Relaxed point defects in Hf8C2O (C2/m)

Each is one defect in a periodic cell, named by the atoms that it adds and removes. Nearby atoms may have rearranged, and its site needn't be the most stable one. Unless it was free, the lattice is the bulk crystal's, which may come from another functional.

One interstitial O atom (C12Hf48O7), relaxed in r2SCAN with the lattice free:
67
Lattice="-0.1016 0 9.7469 -5.0739 -11.443 -4.8801 0.2032 -22.8859 -19.4938" pbc="T T T"
Hf -3.777 -30.527 -20.726
C -3.777 -30.514 -18.281
Hf -3.853 -28.316 -18.344
Hf -3.825 -30.519 -15.856
Hf -3.16 -26.695 -15.924
Hf -0.873 -24.498 -15.853
Hf -0.873 -21.28 -15.853
O -4.967 -26.708 -14.65
Hf -3.904 -28.32 -13.47
Hf -3.906 -25.093 -13.471
Hf -3.906 -20.685 -13.471
C -3.82 -30.52 -13.411
C -3.827 -22.889 -13.41
Hf -1.655 -22.889 -13.393
Hf -0.989 -19.076 -13.439
Hf -3.209 -26.701 -11.053
Hf -3.209 -19.077 -11.053
Hf -0.96 -24.504 -10.963
Hf -3.886 -22.889 -10.993
Hf -0.96 -21.275 -10.963
C -1.037 -19.071 -11.013
Hf -0.961 -16.873 -10.951
O 0.082 -22.889 -9.838
Hf -3.964 -25.096 -8.6
Hf -3.964 -20.683 -8.6
Hf -1.038 -19.084 -8.569
Hf -3.955 -17.463 -8.597
Hf -1.03 -11.446 -8.555
C -3.904 -22.889 -8.539
Hf -1.76 -22.889 -8.543
C -3.879 -15.264 -8.535
Hf -1.707 -15.258 -8.495
Hf -3.261 -19.084 -6.178
Hf -3.261 -11.446 -6.155
Hf -3.91 -22.889 -6.102
C -1.096 -19.077 -6.137
Hf -1.012 -16.877 -6.078
Hf -3.927 -15.26 -6.109
Hf -1.01 -13.65 -6.077
C -1.089 -11.446 -6.138
Hf -1.01 -9.242 -6.077
O -5.068 -19.07 -4.903
O 0.051 -15.265 -4.899
O 0.051 -7.627 -4.899
Hf -4.006 -17.459 -3.723
C -3.922 -15.259 -3.664
Hf -4.044 -13.055 -3.695
Hf -1.108 -11.446 -3.699
Hf -4.044 -9.837 -3.695
Hf -1.756 -15.252 -3.624
Hf -1.756 -7.641 -3.624
O -5.097 -11.446 -2.467
Hf -3.257 -11.446 -1.258
C -1.114 -11.446 -1.262
C -1.139 -3.821 -1.267
Hf -3.98 -15.251 -1.233
Hf -1.054 -13.653 -1.201
Hf -1.054 -9.24 -1.202
Hf -1.063 -6.02 -1.204
O -5.099 -11.446 0.037
Hf -4.058 -13.061 1.162
Hf -4.058 -9.832 1.162
Hf -1.139 -3.808 1.178
Hf -1.809 -7.634 1.252
C -1.198 -3.816 3.61
Hf -1.113 -6.016 3.669
Hf -1.192 -3.817 6.055
